Relaxed surfaces of TlBi (Pm-3m)

Miller indices refer to the conventional cell with roughly a = 4.0 Å. A slab's termination, or an adsorbate's site, needn't be the most stable one. Unless it was free, the lattice is the bulk crystal's, which may come from another functional.

A (310) slab (13 Bi and 13 Tl atoms), relaxed in r2SCAN with the first 12 atoms held:
26
Lattice="3.9508 0 0 0 12.4935 0 0 0 30.7016" pbc="T T F"
Tl 0 2.499 12.227
Bi 1.975 8.745 12.227
Bi 1.975 4.997 13.477
Tl 0 11.244 13.477
Bi 1.975 1.249 14.726
Tl 0 7.496 14.726
Tl 0 3.748 15.975
Bi 1.975 9.995 15.975
Tl 0 0 17.225
Bi 1.975 6.247 17.225
Bi 1.975 2.499 18.474
Tl 0 8.745 18.474
Tl 0 1.976 6.657
Bi 1.975 11.577 7.585
Bi 1.975 4.202 8.207
Bi 1.975 8.697 9.149
Bi 1.975 1.518 9.615
Tl 0 11.208 10.303
Tl 0 5.888 10.619
Tl 0 5.052 19.709
Tl 0 0.197 20.651
Bi 1.975 9.842 21.013
Bi 1.975 2.75 21.542
Bi 1.975 6.866 21.674
Tl 0 4.865 23.511
Tl 0 8.939 23.608

A (310) slab (13 Bi and 13 Tl atoms), relaxed in r2SCAN with the first 10 atoms held:
26
Lattice="3.9508 0 0 0 12.4935 0 0 0 29.4522" pbc="T T F"
Bi 1.975 3.748 12.227
Tl 0 9.995 12.227
Bi 1.975 0 13.477
Tl 0 6.247 13.477
Tl 0 2.499 14.726
Bi 1.975 8.745 14.726
Bi 1.975 4.997 15.975
Tl 0 11.244 15.975
Bi 1.975 1.249 17.225
Tl 0 7.496 17.225
Tl 0 10.854 6.581
Tl 0 3.274 6.896
Bi 1.975 8.204 7.645
Bi 1.975 0.829 8.076
Bi 1.975 4.462 9.307
Bi 1.975 10.546 9.522
Tl 0 7.128 10.12
Tl 0 1.298 10.772
Tl 0 3.699 18.68
Tl 0 10.363 19.332
Bi 1.975 6.945 19.93
Bi 1.975 0.536 20.145
Bi 1.975 4.169 21.376
Bi 1.975 9.287 21.808
Tl 0 1.723 22.556
Tl 0 6.637 22.871

A (210) slab (18 Bi and 18 Tl atoms), relaxed in r2SCAN with the first 18 atoms held:
36
Lattice="7.9016 0 0 0 8.8342 0 0 0 30.3616" pbc="T T F"
Bi 1.975 4.417 11.647
Bi 5.926 4.417 11.647
Tl 0 7.067 12.531
Tl 3.951 7.067 12.531
Bi 1.975 0.883 13.414
Bi 5.926 0.883 13.414
Tl 0 3.534 14.297
Tl 3.951 3.534 14.297
Bi 1.975 6.184 15.181
Bi 5.926 6.184 15.181
Tl 0 0 16.064
Tl 3.951 0 16.064
Bi 1.975 2.65 16.948
Bi 5.926 2.65 16.948
Tl 0 5.301 17.831
Tl 3.951 5.301 17.831
Bi 1.975 7.951 18.715
Bi 5.926 7.951 18.715
Tl 0 2.393 6.372
Bi 2.293 0.714 8.161
Bi 5.608 0.714 8.161
Bi 2.324 3.797 8.626
Bi 5.578 3.797 8.626
Tl 0 6.335 9.312
Tl 3.951 6.848 9.32
Tl 0 1.425 10.653
Tl 3.951 1.511 10.882
Tl 0 2.023 19.48
Tl 3.951 2.109 19.708
Tl 0 5.52 21.042
Tl 3.951 6.033 21.05
Bi 1.627 8.571 21.736
Bi 6.275 8.571 21.736
Bi 1.658 2.82 22.201
Bi 6.244 2.82 22.201
Tl 3.951 1.141 23.989

A (211) slab (20 Bi and 20 Tl atoms), relaxed in r2SCAN with the first 20 atoms held:
40
Lattice="8.8342 0 0 1.7668 8.6558 0 0 0 30.589" pbc="T T F"
Bi 4.417 0 12.069
Tl 7.067 2.164 12.069
Bi 0.883 4.328 12.069
Tl 3.534 6.492 12.069
Bi 0.883 0.721 13.682
Tl 3.534 2.885 13.682
Bi 6.184 5.049 13.682
Tl 8.834 7.213 13.682
Bi 6.184 1.443 15.295
Tl 8.834 3.607 15.295
Bi 2.65 5.771 15.295
Tl 5.301 7.934 15.295
Tl 0 0 16.907
Bi 2.65 2.164 16.907
Tl 5.301 4.328 16.907
Bi 7.951 6.492 16.907
Tl 5.301 0.721 18.52
Bi 7.951 2.885 18.52
Tl 1.767 5.049 18.52
Bi 4.417 7.213 18.52
Tl 0.196 0.16 7.567
Bi 8.072 6.591 7.794
Tl 6.045 1.563 8.727
Tl 2.74 5.61 8.727
Bi 8.691 3.753 9.078
Bi 5.416 7.764 9.078
Tl 6.121 4.998 10.434
Bi 9.228 7.535 10.375
Tl 1.156 0.944 10.537
Bi 3.621 2.957 10.452
Tl 1.872 1.528 20.026
Bi 4.867 3.974 20.18
Tl 7.645 6.242 20.36
Bi 5.053 1.3 21.837
Bi 2.285 4.691 21.837
Tl 8.054 3.163 21.851
Tl 4.71 7.259 21.851
Bi 0.366 0.299 22.539
Tl 5.335 4.356 23.481
Bi 2.611 2.132 23.557

A (221) slab (24 Bi and 24 Tl atoms), relaxed in r2SCAN with the first 22 atoms held:
48
Lattice="5.5873 0 0 0 16.7618 0 0 0 30.2632" pbc="T T F"
Tl 0 5.587 11.839
Tl 2.794 13.968 11.839
Bi 2.794 7.45 12.498
Bi 0 15.831 12.498
Tl 2.794 0.931 13.156
Tl 0 9.312 13.156
Bi 0 2.794 13.815
Bi 2.794 11.175 13.815
Tl 2.794 4.656 14.473
Tl 0 13.037 14.473
Bi 0 6.518 15.132
Bi 2.794 14.899 15.132
Tl 0 0 15.79
Tl 2.794 8.381 15.79
Bi 2.794 1.862 16.449
Bi 0 10.243 16.449
Tl 0 3.725 17.107
Tl 2.794 12.106 17.107
Bi 2.794 5.587 17.765
Bi 0 13.968 17.765
Tl 0 7.45 18.424
Tl 2.794 15.831 18.424
Tl 2.794 4.377 6.478
Bi 0 2.311 7.031
Tl 0 10.757 7.795
Tl 2.794 7.436 8.334
Bi 0 5.113 8.417
Bi 2.794 1.63 8.556
Bi 2.794 13.062 8.691
Tl 0 15.842 8.965
Bi 2.794 4.367 10.029
Bi 0 8.384 10.06
Bi 0 12.82 10.318
Tl 2.794 10.368 10.573
Tl 0 2.054 10.678
Tl 2.794 2.602 19.585
Tl 0 11.05 19.69
Bi 2.794 8.598 19.945
Bi 0 0.289 20.234
Bi 2.794 13.034 20.203
Tl 2.794 5.576 21.299
Bi 0 8.356 21.572
Bi 0 3.026 21.707
Bi 2.794 16.305 21.846
Tl 0 13.982 21.929
Tl 2.794 10.661 22.468
Bi 2.794 2.345 23.232
Tl 0 0.279 23.785
